Relaxed surfaces of ZnGe2F6 (P-3)

Miller indices refer to the conventional cell with roughly a = 5.0 Å, c = 7.0 Å. A slab's termination, or an adsorbate's site, needn't be the most stable one. Unless it was free, the lattice is the bulk crystal's, which may come from another functional.

A (0001) slab (12 F, 4 Ge and 2 Zn atoms), relaxed in r2SCAN:
18
Lattice="4.9889 0 0 -2.4945 4.3205 0 0 0 25.5611" pbc="T T F"
Ge 2.494 1.44 6.976
F 1.616 0.186 8.016
F 4.02 1.306 8.016
F 1.847 2.828 8.016
Zn 0 0 9.226
F 0.643 1.49 10.438
F -1.526 3.018 10.438
F 0.882 4.133 10.438
Ge 0 2.88 11.476
Ge 2.494 1.44 14.085
F 1.612 0.188 15.123
F 4.02 1.302 15.123
F 1.851 2.83 15.123
Zn 0 0 16.335
F 0.647 1.492 17.545
F -1.526 3.014 17.545
F 0.879 4.135 17.545
Ge 0 2.88 18.585

A (01-13) slab (30 F, 10 Ge and 5 Zn atoms), relaxed in r2SCAN:
45
Lattice="4.9889 0 0 -2.4945 14.7881 0 0 0 24.8191" pbc="T T F"
Ge 2.561 2.044 7.246
F 4.082 0.949 7.283
F -1.431 13.271 7.283
F 1.681 0.916 8.41
Ge -0.527 12.152 8.459
F 0.98 13.237 8.523
Zn 2.528 14.538 8.58
F 3.207 3.017 8.685
Ge 0.035 6.017 9.103
F 0.904 4.421 9.481
F -1.386 13.172 9.756
F 3.49 5.455 9.978
F 4.416 0.693 10.213
Zn 2.536 3.743 10.474
F 0.673 6.798 10.656
F 1.574 2.045 11.005
Ge 2.479 9.859 11.043
F 3.367 8.275 11.407
F 4.148 3.028 11.46
Ge 0.028 1.43 11.824
F 0.949 9.285 11.918
F 1.865 4.524 12.224
Zn 0 7.574 12.41
F 3.123 10.624 12.595
F -0.949 5.862 12.901
Ge -0.028 13.717 12.995
F 1.622 6.873 13.412
F 0.841 12.12 13.359
Ge 2.51 5.288 13.776
F -1.574 13.103 13.814
F -0.673 8.349 14.163
Zn 2.452 11.405 14.345
F 0.573 14.455 14.606
F 1.499 9.692 14.841
F 1.386 1.976 15.063
F -0.904 10.726 15.339
Ge -0.035 9.13 15.716
F 1.781 12.131 16.134
Zn 2.461 0.609 16.239
F 4.009 1.911 16.296
Ge 0.527 2.996 16.36
F -1.681 14.232 16.41
F 1.431 1.877 17.536
F 0.907 14.199 17.536
Ge 2.428 13.104 17.573

A (10-13) slab (30 F, 10 Ge and 5 Zn atoms), relaxed in r2SCAN with the first 21 atoms held:
45
Lattice="4.9889 0 0 2.4945 14.7881 0 0 0 27.5925" pbc="T T F"
F 1.851 8.752 11.371
Zn 2.494 10.642 11.716
F 4.02 7.413 12.107
F 3.138 12.532 12.061
Ge 2.494 14.25 12.302
F 1.612 6.436 12.643
F 5.871 11.061 12.869
Ge 4.989 3.247 13.21
F 3.463 10.084 13.406
F 4.346 4.965 13.451
Zn 4.989 6.855 13.796
F 5.632 8.745 14.141
F 1.525 3.626 14.187
Ge 4.989 10.463 14.382
F 4.107 2.649 14.723
F 3.377 7.274 14.949
Ge 4.989 14.248 15.29
F 1.851 1.178 15.531
F 5.958 6.297 15.486
Zn 2.494 3.068 15.876
F 3.138 4.958 16.221
Ge 4.338 1.221 7.744
F 5.99 14.362 7.875
F 0.861 0.584 8.617
Ge 4.949 10.971 9.045
F 3.436 1.575 9.33
F 4.33 12.682 9.448
Zn 4.903 14.573 9.644
F 6.492 11.229 10.034
F 4.086 10.267 10.527
F 6.53 14.074 10.739
Ge 2.494 7.03 11.128
F 1.47 0.156 11.369
F 3.519 13.554 16.223
Ge 2.495 6.679 16.464
F 5.942 14.424 16.853
F 0.903 3.443 17.066
F 3.486 2.48 17.558
Zn 2.58 13.925 17.949
F 0.658 1.027 18.144
F 6.541 12.134 18.263
Ge 5.028 2.739 18.548
F 4.128 13.126 18.976
F 6.482 14.136 19.717
Ge 5.64 12.489 19.849

A (01-12) slab (24 F, 8 Ge and 4 Zn atoms), relaxed in r2SCAN:
36
Lattice="4.9889 0 0 0 11.1962 0 0 0 23.9103" pbc="T T F"
F 3.523 6.503 6.668
F 1.55 8.921 7.089
Ge 0.029 10.006 7.251
Ge 4.428 5.191 7.626
F 0.937 6.256 7.895
Zn 2.495 7.522 8.163
F 4.143 8.694 8.208
F 0.686 10.713 8.833
F 3.556 5.953 9.081
Ge 2.477 2.371 9.702
F 3.355 0.74 9.828
F 1.89 8.183 9.927
F 0.951 1.696 10.506
Zn 0.001 11.122 10.718
F 4.036 9.362 10.966
F 3.147 2.903 11.338
Ge 2.48 8.615 11.649
F 1.618 10.254 11.571
F 0.876 4.277 12.339
Ge 0.014 5.916 12.261
F 4.337 0.432 12.572
F 3.447 5.169 12.944
Zn 2.493 3.408 13.193
F 1.543 1.638 13.404
F 0.604 6.347 13.984
F 4.129 2.595 14.083
Ge 0.018 0.964 14.208
F 3.928 8.578 14.829
F 1.808 3.818 15.078
F 3.34 5.836 15.703
Zn 4.988 7.009 15.747
F 1.558 8.275 16.016
Ge 3.056 9.339 16.284
Ge 2.465 4.525 16.66
F 0.945 5.609 16.822
F 3.96 8.028 17.242
